Relaxed surfaces of Li2ZnF4 (Imma)

Miller indices refer to the conventional cell with roughly a = 5.9 Å, b = 5.9 Å, c = 8.3 Å. A slab's termination, or an adsorbate's site, needn't be the most stable one. Unless it was free, the lattice is the bulk crystal's, which may come from another functional.

A (110) slab (48 F, 24 Li and 12 Zn atoms), relaxed in r2SCAN:
84
Lattice="8.2442 0 0 0 8.3615 0 0 0 26.5954" pbc="T T F"
F 4.019 0.177 8.036
Li 3.75 2.404 8.01
F 8.126 4.133 8.006
F 2.211 6.491 8.022
F 0.072 0.279 8.144
F 6.161 2.26 8.075
Li 2.058 0.068 8.228
F 1.947 2.058 8.153
Zn 8.164 2.239 8.174
F 4.141 4.255 8.157
Li 6.237 4.289 8.242
F 5.93 6.185 8.178
Zn 4.089 6.521 8.176
Li 1.081 5.228 8.955
Li 5.368 0.912 9.114
F 4.067 2.152 10.083
Zn 8.24 8.326 10.13
F 1.976 0.082 10.162
F 8.242 2.04 10.204
Li 1.964 2.118 10.233
F 2.107 4.114 10.231
Zn 4.081 4.254 10.183
F 6.075 4.265 10.183
Li 6.186 6.249 10.176
F 4.122 6.271 10.206
F 8.223 6.288 10.187
F 6.272 8.218 10.277
Li 7.121 3.116 11.26
Li 2.974 7.292 11.275
Zn 4.119 2.007 12.19
F 2.146 2.099 12.181
F 4.07 4.048 12.208
Zn 0 6.177 12.235
F 6.268 6.253 12.214
F 8.217 8.22 12.198
F 6.081 1.941 12.295
F 0.031 4.144 12.338
Li 2.039 4.11 12.272
F 1.976 6.112 12.344
F 4.151 8.347 12.296
Li 6.189 8.267 12.267
Li 1.091 0.943 13.285
Li 5.213 5.12 13.31
F 4.153 1.919 14.257
Li 6.161 1.953 14.323
F 1.959 4.122 14.301
F 0.029 6.078 14.299
Li 2.067 6.158 14.329
F 6.098 8.312 14.251
F 8.192 2.015 14.388
F 6.268 3.964 14.415
Zn 8.241 4.056 14.405
F 4.095 6.204 14.397
F 2.146 8.171 14.381
Zn 4.122 8.248 14.36
Li 2.999 2.947 15.335
Li 7.096 7.132 15.32
F 2.149 6.207 16.319
F 1.953 1.798 16.412
Zn 8.203 1.809 16.412
F 6.229 1.949 16.365
Li 6.086 3.945 16.363
F 4.12 4.023 16.391
F 6.098 5.981 16.433
F 4.101 8.136 16.408
F 0 8.153 16.39
Li 2.064 8.176 16.419
F 8.189 3.911 16.513
Zn 4.118 6.099 16.465
Li 1.246 5.151 17.481
Li 5.203 0.835 17.641
F 0.019 1.808 18.439
Li 2.115 1.774 18.354
Zn 4.042 3.824 18.421
F 6.069 4.005 18.443
Li 6.18 5.995 18.367
Zn 8.211 7.904 18.419
F 1.808 8.239 18.417
F 2.038 3.803 18.52
F 4.194 5.784 18.451
F 4.004 1.93 18.589
Li 7.872 3.659 18.586
F 8.141 5.886 18.56
F 6.333 7.934 18.574

A (110) slab (24 F, 12 Li and 6 Zn atoms), relaxed in r2SCAN with the first 14 atoms held:
42
Lattice="5.8711 0 0 0.083 5.8706 0 0 0 25.6186" pbc="T T F"
F 1.598 1.619 11.23
F 1.636 4.393 11.208
F 4.515 1.673 11.344
Li 0.14 3.033 11.276
Zn 3.076 3.033 11.276
F 4.554 4.447 11.323
Li 1.648 0.065 12.321
F 0.082 3.091 13.298
F 3.179 3.091 13.319
F 0.094 0.136 13.412
F 3.191 0.137 13.433
Li 4.572 1.614 13.366
Zn 4.614 4.549 13.366
Li 1.626 3.163 14.41
F 4.475 4.504 7.045
F 1.446 1.272 7.074
Zn 5.909 5.787 7.125
F 4.435 1.261 7.152
F 1.533 4.581 7.231
Li 3.062 5.772 7.152
Li 4.556 2.923 7.94
Zn 1.541 1.577 8.992
Li 1.579 4.479 9.1
F 0.154 0.076 9.241
F 2.848 0.082 9.207
F 0.2 2.987 9.312
F 3 2.98 9.284
Li 4.431 0.196 10.06
Li 3.075 0.241 15.249
Zn 0.235 0.219 15.364
F 4.59 1.49 15.481
F 1.697 1.625 15.542
F 1.747 4.737 15.552
F 4.663 4.716 15.73
Li 4.663 2.956 16.566
Li 1.768 4.617 17.436
F 0.319 0.285 17.529
Zn 1.75 1.823 17.535
Li 4.609 5.336 17.59
F 0.387 3.211 17.659
F 3.126 3.238 17.665
F 2.917 0.271 17.78

A (101) slab (48 F, 24 Li and 12 Zn atoms), relaxed in r2SCAN:
84
Lattice="6.0098 0 0 0 10.0878 0 0 0 28.3132" pbc="T T F"
Li 4.507 0.975 7.28
Li 4.507 7.522 7.938
F 4.507 9.38 8.101
F 3.094 1.579 8.186
F 5.921 1.579 8.186
Li 1.502 2.445 8.206
F 4.507 4.142 8.346
F 1.502 4.205 8.267
F 0.023 6.74 8.328
F 2.982 6.74 8.328
F 1.502 9.27 8.355
Zn 0.001 5.053 9.309
Zn 3.004 5.053 9.309
Li 1.502 7.508 9.255
Zn 0.015 10.04 9.417
Zn 2.989 10.04 9.417
Li 4.507 2.597 9.512
F 4.507 0.821 10.45
F 1.502 0.847 10.503
F 3.076 3.405 10.528
F 5.939 3.405 10.528
F 1.502 5.849 10.479
F 4.507 5.781 10.559
F 0.062 8.477 10.582
F 2.943 8.477 10.582
Li 1.502 2.631 11.2
Li 4.507 7.558 11.165
Li 4.507 4.232 11.756
Li 1.502 9.201 11.789
Li 4.507 0.764 12.414
Li 1.502 5.805 12.367
F 4.507 2.575 12.991
F 3.095 4.965 13.014
F 5.92 4.965 13.014
F 1.502 7.611 13.007
F 0.099 10.008 13.002
F 2.906 10.008 13.002
F 1.502 2.513 13.059
F 4.507 7.556 13.057
Li 1.502 0.83 14.159
Zn 0 3.35 14.157
Zn 3.005 3.35 14.157
Li 4.507 5.87 14.155
Zn 0 8.394 14.157
Zn 3.005 8.394 14.157
F 0.09 1.736 15.299
F 2.915 1.736 15.299
F 1.502 4.125 15.322
F 4.507 4.187 15.254
F 3.104 6.78 15.312
F 5.911 6.78 15.312
F 1.502 9.232 15.256
F 4.507 9.177 15.306
Li 4.507 0.895 15.946
Li 1.502 5.937 15.9
Li 4.507 7.587 16.524
Li 1.502 2.468 16.557
Li 4.507 4.07 17.113
Li 1.502 9.23 17.148
F 3.066 8.311 17.731
F 5.948 8.311 17.731
F 1.502 0.92 17.754
F 4.507 0.852 17.835
F 0.071 3.296 17.785
F 2.934 3.296 17.785
F 4.507 5.853 17.81
F 1.502 5.88 17.863
Li 1.502 4.103 18.801
Zn 3.02 6.748 18.897
Zn 5.994 6.748 18.897
Zn 3.006 1.648 19.005
Zn 6.008 1.648 19.005
Li 4.507 9.28 19.058
F 4.507 2.496 20.046
F 1.502 2.558 19.967
F 4.507 7.519 19.958
F 3.028 10.048 19.985
F 5.987 10.048 19.985
Li 4.507 4.256 20.107
F 0.089 5.121 20.127
F 2.916 5.121 20.127
F 1.502 7.408 20.212
Li 1.502 9.266 20.375
Li 1.502 5.725 21.034

A (001) slab (24 F, 12 Li and 6 Zn atoms), relaxed in r2SCAN with the first 14 atoms held:
42
Lattice="5.8135 0 0 0 6.0098 0 0 0 25.3462" pbc="T T F"
Zn 2.907 0 11.183
F 1.518 1.502 11.214
F 4.295 1.502 11.214
Zn 2.907 3.005 11.183
F 1.518 4.507 11.152
F 4.295 4.507 11.152
Li 0 4.507 12.294
F 2.907 0.098 13.162
Li 1.453 1.502 13.244
Li 4.36 1.502 13.244
F 2.907 2.907 13.162
F 0 0.098 13.326
F 0 2.907 13.326
Li 2.907 4.507 14.194
F 1.303 1.502 6.969
F 4.511 1.502 6.968
F 4.539 4.507 7.049
F 1.275 4.506 7.05
Zn 0 0.009 7.171
Zn 0 2.994 7.173
Li 2.907 1.502 8.07
F 0 3.098 9.132
Li 1.478 4.507 9.116
Li 4.335 4.507 9.116
F 0 5.917 9.13
F 2.907 3.091 9.188
F 2.907 5.923 9.188
Li 0 1.502 10.131
F 1.355 1.502 15.323
F 4.459 1.502 15.323
Zn 0 3.025 15.292
Zn 0 6.006 15.296
F 1.398 4.508 15.356
F 4.415 4.508 15.356
Li 1.661 1.663 17.24
Li 4.155 1.661 17.242
F 0.001 2.877 17.285
Li 1.641 4.662 17.311
Li 4.173 4.662 17.312
F 0 5.844 17.29
F 2.907 0.142 17.519
F 2.907 3.153 17.518

A (010) slab (32 F, 16 Li and 8 Zn atoms), relaxed in r2SCAN with the first 28 atoms held:
56
Lattice="5.8135 0 0 0 8.2442 0 0 0 24.6748" pbc="T T F"
F 0 1.979 10.035
F 2.907 2.143 10.035
Zn 0 0 10.133
Zn 2.907 4.122 10.133
F 2.907 6.101 10.23
F 0 6.265 10.23
Li 2.907 1.111 11.635
Li 0 3.011 11.635
F 1.518 4.153 11.635
F 4.295 4.153 11.635
Li 1.453 6.183 11.635
Li 4.36 6.183 11.635
F 1.388 8.213 11.635
F 4.425 8.213 11.635
F 2.907 6.101 13.04
F 0 6.265 13.04
Zn 0 0 13.137
Zn 2.907 4.122 13.137
F 0 1.979 13.235
F 2.907 2.143 13.235
F 1.388 0.031 14.64
F 4.425 0.031 14.64
Li 1.453 2.061 14.64
Li 4.36 2.061 14.64
F 1.518 4.091 14.64
F 4.295 4.091 14.64
Li 0 5.233 14.64
Li 2.907 7.133 14.64
F 2.907 6.106 7.048
F 0 6.261 7.048
F 0 1.662 7.149
F 2.907 2.46 7.149
Zn 2.907 4.303 7.216
Zn 0 8.063 7.216
Li 1.453 2.061 8.548
Li 4.36 2.061 8.548
Li 0 5.257 8.644
Li 2.907 7.109 8.644
F 1.429 0.008 8.657
F 4.384 0.008 8.657
F 1.478 4.114 8.657
F 4.336 4.114 8.657
F 0 2.014 16.046
F 2.907 2.108 16.046
Zn 0 0.047 16.239
Zn 2.907 4.075 16.239
F 2.907 6.111 16.153
F 0 6.255 16.153
Li 2.907 0.738 17.262
Li 0 3.384 17.262
Li 1.453 6.183 17.288
Li 4.36 6.183 17.288
F 1.475 4.334 17.583
F 4.339 4.334 17.583
F 1.432 8.032 17.583
F 4.381 8.032 17.583
